Relaxed crystal structures

MgMn6Ge6 (P6/mmm), relaxed in PBE:
{"group": "P6/mmm", "cell": {"a": 5.16, "c": 8.043}, "sites": [["Mg", "1a", 0, 0, 0], ["Mn", "6i", 0.5, 0, 0.2499], ["Ge", "2c", "1/3", "2/3", 0], ["Ge", "2d", "1/3", "2/3", 0.5], ["Ge", "2e", 0, 0, 0.3348]]}

Mn3RhGe4 (R3), relaxed in r2SCAN:
{"group": "R3", "cell": {"a": 6.873, "c": 8.381}, "sites": [["Rh", "3a", 0, 0, 0.136], ["Mn", "9b", 0.3526, 0.431, 0.2919], ["Ge", "3a", 0, 0, 0.8447], ["Ge", "9b", 0.958, 0.2247, 0.3921]]}

HfMn6Ge6 (Immm), relaxed in r2SCAN:
{"group": "Immm", "cell": {"a": 5.119, "b": 8.851, "c": 8.11}, "sites": [["Hf", "2a", 0, 0, 0], ["Mn", "8k", 0.25, 0.25, 0.25], ["Mn", "4j", 0.5, 0, 0.2551], ["Ge", "4g", 0, 0.3306, 0], ["Ge", "4h", 0, 0.3396, 0.5], ["Ge", "4i", 0, 0, 0.3391]]}

NbMn6Ge6 (Immm), relaxed in r2SCAN:
{"group": "Immm", "cell": {"a": 5.091, "b": 8.789, "c": 8.117}, "sites": [["Nb", "2a", 0, 0, 0], ["Mn", "8k", 0.25, 0.25, 0.25], ["Mn", "4j", 0.5, 0, 0.2576], ["Ge", "4g", 0, 0.3256, 0], ["Ge", "4h", 0, 0.3423, 0.5], ["Ge", "4i", 0, 0, 0.335]]}

ScMn6Ge6 (Immm), relaxed in r2SCAN:
{"group": "Immm", "cell": {"a": 5.119, "b": 8.854, "c": 8.108}, "sites": [["Sc", "2a", 0, 0, 0], ["Mn", "8k", 0.25, 0.25, 0.25], ["Mn", "4j", 0.5, 0, 0.2546], ["Ge", "4g", 0, 0.3313, 0], ["Ge", "4h", 0, 0.3385, 0.5], ["Ge", "4i", 0, 0, 0.3394]]}

Mn2CoGe2 (Pnma), relaxed in r2SCAN:
{"group": "Pnma", "cell": {"a": 6.862, "b": 5.369, "c": 7.744}, "sites": [["Mn", "8d", 0.2348, 0.002, 0.1292], ["Co", "4c", 0.9, 0.25, 0.132], ["Ge", "4c", 0.5576, 0.25, 0.0941], ["Ge", "4c", 0.5951, 0.25, 0.6316]]}

Mn2FeGe2 (Pnma), relaxed in r2SCAN:
{"group": "Pnma", "cell": {"a": 6.949, "b": 5.374, "c": 7.826}, "sites": [["Mn", "8d", 0.2459, 0.0022, 0.1321], ["Fe", "4c", 0.9147, 0.25, 0.1179], ["Ge", "4c", 0.5661, 0.25, 0.1006], ["Ge", "4c", 0.5936, 0.25, 0.6381]]}

Mn2NiGe2 (Pnma), relaxed in r2SCAN:
{"group": "Pnma", "cell": {"a": 6.815, "b": 5.448, "c": 7.783}, "sites": [["Mn", "8d", 0.2356, -0.001, 0.1293], ["Ni", "4c", 0.9028, 0.25, 0.1325], ["Ge", "4c", 0.5565, 0.25, 0.0916], ["Ge", "4c", 0.5926, 0.25, 0.6305]]}

TiMn6Ge6 (Immm), relaxed in r2SCAN:
{"group": "Immm", "cell": {"a": 5.099, "b": 8.818, "c": 8.081}, "sites": [["Ti", "2a", 0, 0, 0], ["Mn", "8k", 0.25, 0.25, 0.25], ["Mn", "4j", 0.5, 0, 0.2569], ["Ge", "4g", 0, 0.3267, 0], ["Ge", "4h", 0, 0.3425, 0.5], ["Ge", "4i", 0, 0, 0.3324]]}

TiMn6Ge6 (Immm), relaxed in PBE:
{"group": "Immm", "cell": {"a": 5.103, "b": 8.833, "c": 8.049}, "sites": [["Ti", "2a", 0, 0, 0], ["Mn", "8k", 0.25, 0.25, 0.25], ["Mn", "4j", 0.5, 0, 0.2539], ["Ge", "4g", 0, 0.3286, 0], ["Ge", "4h", 0, 0.3389, 0.5], ["Ge", "4i", 0, 0, 0.3341]]}
